Relaxed crystal structures

Cs2MoO2S2 (C2/c), relaxed in r2SCAN+rVV10:
{"group": "C2/c", "cell": {"a": 11.611, "b": 7.685, "c": 9.782, "beta": 117.98}, "sites": [["Cs", "8f", 0.1977, 0.06, 0.3363], ["Mo", "4e", 0, 0.5809, 0.25], ["O", "8f", 0.1403, 0.4531, 0.3178], ["S", "8f", 0.0134, 0.2506, 0.9417]]}

K2MoO3S (C2/m), relaxed in r2SCAN+rVV10:
{"group": "C2/m", "cell": {"a": 12.85, "b": 6.073, "c": 7.493, "beta": 108.79}, "sites": [["K", "4i", 0.4919, 0, 0.2058], ["K", "4i", 0.826, 0, 0.2623], ["Mo", "4i", 0.1496, 0, 0.2097], ["S", "4i", 0.3187, 0, 0.4213], ["O", "4i", 0.049, 0, 0.321], ["O", "8j", 0.135, 0.2363, 0.0681]]}

KAuMoO4 (C2/c), relaxed in r2SCAN+rVV10:
{"group": "C2/c", "cell": {"a": 6.647, "b": 11.913, "c": 7.203, "beta": 115.95}, "sites": [["K", "4e", 0, 0.8385, 0.25], ["Au", "4b", 0, 0.5, 0], ["Mo", "4e", 0, 0.1352, 0.25], ["O", "8f", 0.8065, 0.0461, 0.044], ["O", "8f", 0.1351, 0.2196, 0.1446]]}

KAuMoO4 (Cmcm), relaxed in r2SCAN+rVV10:
{"group": "Cmcm", "cell": {"a": 7.182, "b": 8.902, "c": 8.368}, "sites": [["K", "4c", 0, 0.7123, 0.25], ["Au", "4a", 0, 0, 0], ["Mo", "4c", 0, 0.3218, 0.25], ["O", "8f", 0, 0.215, 0.0663], ["O", "8g", 0.1933, 0.4393, 0.25]]}

Li2MoO4 (C2/c), relaxed in r2SCAN+rVV10:
{"group": "C2/c", "cell": {"a": 10.057, "b": 5.886, "c": 4.89, "beta": 108.35}, "sites": [["Li", "8f", 0.2491, 0.1189, 0.7867], ["Mo", "4e", 0, 0.187, 0.25], ["O", "8f", 0.1151, 0.8994, 0.5273], ["O", "8f", 0.1252, 0.3659, 0.48]]}

Li2MoO3S (Pmn21), relaxed in r2SCAN+rVV10:
{"group": "Pmn2_1", "cell": {"a": 7.56, "b": 5.215, "c": 5.708}, "sites": [["Li", "4b", 0.2129, 0.3846, 0.03], ["Mo", "2a", 0, 0.8525, -0.0461], ["S", "2a", 0, 0.7352, 0.3252], ["O", "4b", 0.1902, 0.7125, 0.8313], ["O", "2a", 0, 0.1917, 0.9333]]}

Na2MoO3S (P21/m), relaxed in r2SCAN+rVV10:
{"group": "P2_1/m", "cell": {"a": 5.642, "b": 6.961, "c": 6.384, "beta": 108.63}, "sites": [["Na", "2a", 0, 0, 0], ["Na", "2e", 0.7815, 0.25, 0.3935], ["Mo", "2e", 0.3979, 0.25, 0.7112], ["S", "2e", 0.2741, 0.25, 0.3409], ["O", "2e", 0.7279, 0.25, 0.811], ["O", "4f", 0.2681, 0.0461, 0.7923]]}

K2MoO3Se (C2/m), relaxed in r2SCAN+rVV10:
{"group": "C2/m", "cell": {"a": 12.973, "b": 6.125, "c": 7.727, "beta": 108.61}, "sites": [["K", "4i", 0.4908, 0, 0.1967], ["K", "4i", 0.8233, 0, 0.2498], ["Mo", "4i", 0.1463, 0, 0.205], ["Se", "4i", 0.3221, 0, 0.4253], ["O", "4i", 0.0442, 0, 0.3072], ["O", "8j", 0.1342, 0.2344, 0.0683]]}
